Relaxed structures from a DFT study of gaseous RhCp(CO)(PH3); name: carbonyl(cyclopentadienyl)(phosphine)rhodium

They can include metastable forms and fragments. An ion may have rearranged or come apart. Learned potentials proposed many of the starting structures.

The neutral form of RhCp(CO)(PH3) (6 C, 8 H, 1 O, 1 P and 1 Rh atoms, singlet), relaxed in ωB97X-D3(BJ):
17
pbc="F F F"
Rh -0.413 0.371 -0.094
C 1.806 -0.03 -0.549
C 1.685 1.088 0.31
C 1.115 0.642 1.566
C 0.862 -0.741 1.47
C 1.208 -1.141 0.131
H 2.223 -0.035 -1.554
H 2.019 2.102 0.095
H 0.94 1.27 2.44
H 0.443 -1.381 2.244
H 1.145 -2.158 -0.258
C -1.523 1.833 -0.203
O -2.235 2.733 -0.283
P -1.956 -0.842 -1.091
H -2.474 -1.984 -0.437
H -1.661 -1.467 -2.325
H -3.185 -0.26 -1.461

The cation of RhCp(CO)(PH3) (6 C, 8 H, 1 O, 1 P and 1 Rh atoms, charge +1, doublet), relaxed in ωB97X-D3(BJ):
17
pbc="F F F"
Rh -0.077 0.585 0.105
C 0.335 -1.456 -0.694
C -0.182 -0.66 -1.743
C -1.508 -0.228 -1.362
C -1.823 -0.819 -0.106
C -0.661 -1.51 0.351
H 1.317 -1.929 -0.672
H 0.33 -0.407 -2.671
H -2.178 0.38 -1.97
H -2.755 -0.693 0.447
H -0.58 -2.076 1.279
C 0.267 2.35 -0.606
O 0.477 3.358 -1.071
P 1.448 0.751 1.815
H 0.969 1.249 3.042
H 2.582 1.559 1.628
H 2.041 -0.454 2.228

The anion of RhCp(CO)(PH3) (6 C, 8 H, 1 O, 1 P and 1 Rh atoms, charge -1, doublet), relaxed in ωB97X-D3(BJ):
17
pbc="F F F"
Rh -0.612 0.447 -0.134
C 1.839 0.018 -0.461
C 1.964 1.05 0.51
C 1.381 0.596 1.721
C 0.889 -0.722 1.513
C 1.18 -1.086 0.163
H 2.208 0.048 -1.487
H 2.382 2.044 0.334
H 1.273 1.179 2.638
H 0.404 -1.355 2.258
H 1.003 -2.064 -0.29
C -1.77 1.876 -0.175
O -2.682 2.589 -0.359
P -1.982 -0.84 -1.26
H -2.547 -2.059 -0.764
H -1.695 -1.412 -2.541
H -3.235 -0.308 -1.667
